Relaxed structures from a DFT study of one Cs atom on free-standing monolayer h-BN with a single B vacancy whose 3 rim atoms are replaced by O

They can include metastable forms and reference structures, such as a clean host or a free molecule. Learned potentials proposed many of the starting structures, and made any amorphous part.

A slab (B35CsN33O3, net moment 1 μB), relaxed in r2SCAN+rVV10:
72
Lattice="14.9964 0 0 -7.4982 12.9873 0 0 0 14" pbc="T T F"
B 7.497 0.002 5.546
N -2.502 5.773 5.542
N -0.001 5.777 5.535
N 2.499 5.773 5.542
B -1.252 6.496 5.533
B 1.25 6.496 5.534
B 3.749 6.493 5.549
B 11.245 6.493 5.548
N -3.75 7.935 5.539
N -1.251 7.937 5.524
N 1.248 7.937 5.525
N 3.748 7.935 5.542
B -2.5 8.656 5.53
B -0.001 8.658 5.523
B 2.497 8.656 5.533
N -2.497 10.099 5.529
N -0.001 10.101 5.523
N 2.494 10.099 5.534
B -1.249 10.823 5.53
B 1.246 10.823 5.532
N -1.25 12.267 5.537
N 1.247 12.267 5.54
B 5.002 0.001 5.555
B 9.992 0.001 5.559
N 2.457 1.42 5.625
N 4.986 1.442 5.57
N 7.497 1.445 5.558
N 10.008 1.442 5.574
N 12.536 1.42 5.629
B -1.224 2.182 5.628
B 1.221 2.182 5.627
B 3.725 2.152 5.59
B 6.242 2.164 5.567
B 8.752 2.164 5.569
B 11.268 2.152 5.594
N -1.251 3.617 5.566
N 1.249 3.617 5.565
N 3.741 3.599 5.573
N 6.245 3.607 5.571
N 8.748 3.607 5.572
N 11.253 3.598 5.575
B -0.001 4.34 5.557
B 2.5 4.333 5.56
B 4.995 4.325 5.569
B 7.497 4.329 5.572
B 9.999 4.325 5.57
B 12.493 4.333 5.561
N 4.999 5.772 5.56
N 7.497 5.774 5.571
N 9.995 5.772 5.56
B 6.249 6.499 5.569
B 8.744 6.499 5.569
N 6.252 7.948 5.573
N 8.742 7.948 5.572
B 4.996 8.655 5.559
B 7.497 8.684 5.591
B 9.998 8.655 5.556
N -4.993 10.097 5.56
N 4.99 10.097 5.564
N 7.497 10.148 5.625
B -6.222 10.838 5.622
B -3.741 10.818 5.55
B 3.739 10.818 5.555
B 6.219 10.838 5.625
N -3.743 12.262 5.559
N 3.74 12.262 5.564
B -4.999 12.956 5.622
B 4.996 12.956 5.626
O -0.001 1.547 5.703
O -6.16 12.214 5.697
O 6.157 12.214 5.701
Cs 7.498 12.978 8.477
